Relaxed crystal structures

Sr4PtAl6O12 (I-43m), relaxed in r2SCAN:
{"group": "I-43m", "cell": {"a": 9.296}, "sites": [["Sr", "8c", 0.1885, 0.1885, 0.1885], ["Al", "12d", 0.25, 0.5, 0], ["O", "24g", 0.1529, 0.1529, 0.4502], ["Pt", "2a", 0, 0, 0]]}

Sr4MgRe2O12 (R-3m), relaxed in r2SCAN:
{"group": "R-3m", "cell": {"a": 5.533, "c": 26.799}, "sites": [["Sr", "6c", 0, 0, 0.1324], ["Sr", "6c", 0, 0, 0.2915], ["Mg", "3a", 0, 0, 0], ["Re", "6c", 0, 0, 0.4206], ["O", "18h", 0.1743, -0.1743, 0.0436], ["O", "18h", 0.4955, -0.4955, 0.123]]}

Sr4MgRe2O12 (R-3), relaxed in r2SCAN:
{"group": "R-3", "cell": {"a": 5.636, "c": 27.235}, "sites": [["Sr", "6c", 0, 0, 0.1284], ["Sr", "6c", 0, 0, 0.3787], ["Mg", "3a", 0, 0, 0], ["Re", "6c", 0, 0, 0.2509], ["O", "18f", 0.3524, 0.2226, 0.0413], ["O", "18f", 0.97, 0.4253, 0.1201]]}

Sr4MgRe2O12 (P-1), relaxed in r2SCAN:
{"group": "P-1", "cell": {"a": 5.615, "b": 5.608, "c": 7.936, "alpha": 90.95, "beta": 90.24, "gamma": 90.03}, "sites": [["Sr", "2i", 0.9966, 0.0395, 0.2653], ["Sr", "2i", 0.51, 0.5238, 0.2614], ["Mg", "1d", 0.5, 0, 0], ["Re", "1c", 0, 0.5, 0], ["Re", "1f", 0.5, 0, 0.5], ["O", "2i", 0.0667, 0.4937, 0.2253], ["O", "2i", 0.4423, 0.995, 0.2597], ["O", "2i", 0.7434, 0.2828, 0.0331], ["O", "2i", 0.7862, 0.7604, 0.0361], ["O", "2i", 0.6919, 0.2645, 0.4757], ["O", "2i", 0.7616, 0.8055, 0.4677]]}

Sr4CdRe2O12 (P-1), relaxed in r2SCAN:
{"group": "P-1", "cell": {"a": 5.668, "b": 5.895, "c": 8.114, "alpha": 91.37, "beta": 90.9, "gamma": 89.9}, "sites": [["Sr", "2i", 0.99, 0.0734, 0.2714], ["Sr", "2i", 0.5291, 0.552, 0.2654], ["Cd", "1d", 0.5, 0, 0], ["Re", "1c", 0, 0.5, 0], ["Re", "1f", 0.5, 0, 0.5], ["O", "2i", 0.107, 0.4738, 0.2129], ["O", "2i", 0.4163, 0.9724, 0.2703], ["O", "2i", 0.7382, 0.3121, 0.0507], ["O", "2i", 0.8218, 0.7627, 0.0625], ["O", "2i", 0.665, 0.2639, 0.4606], ["O", "2i", 0.7708, 0.8311, 0.461]]}

Sr4ZrTe2O12 (P-1), relaxed in r2SCAN:
{"group": "P-1", "cell": {"a": 5.66, "b": 5.642, "c": 8.203, "alpha": 89.65, "beta": 90.6, "gamma": 89.75}, "sites": [["Sr", "2i", 0.9993, 0.0126, 0.2854], ["Sr", "2i", 0.4999, 0.5033, 0.2826], ["Zr", "1d", 0.5, 0, 0], ["Te", "1c", 0, 0.5, 0], ["Te", "1f", 0.5, 0, 0.5], ["O", "2i", 0.051, 0.4723, 0.2227], ["O", "2i", 0.4586, 1.0101, 0.2532], ["O", "2i", 0.7149, 0.2984, 0.019], ["O", "2i", 0.799, 0.784, 0.0373], ["O", "2i", 0.7328, 0.2362, 0.4891], ["O", "2i", 0.7348, 0.766, 0.4808]]}

Sr4TiTe2O12 (P4/m), relaxed in r2SCAN:
{"group": "P4/m", "cell": {"a": 5.551, "c": 8.048}, "sites": [["Sr", "4i", 0, 0.5, 0.2777], ["Ti", "1a", 0, 0, 0], ["Te", "1c", 0.5, 0.5, 0], ["Te", "1b", 0, 0, 0.5], ["O", "2g", 0, 0, 0.2449], ["O", "2h", 0.5, 0.5, 0.2289], ["O", "4j", 0.2081, 0.2898, 0], ["O", "4k", 0.2437, 0.2327, 0.5]]}

Sr4CdRe2O12 (R-3), relaxed in r2SCAN:
{"group": "R-3", "cell": {"a": 5.702, "c": 26.992}, "sites": [["Sr", "6c", 0, 0, 0.1348], ["Sr", "6c", 0, 0, 0.2909], ["Cd", "3a", 0, 0, 0], ["Re", "6c", 0, 0, 0.4224], ["O", "18f", 0.2481, -0.1209, 0.0454], ["O", "18f", 0.4318, -0.5482, 0.1234]]}
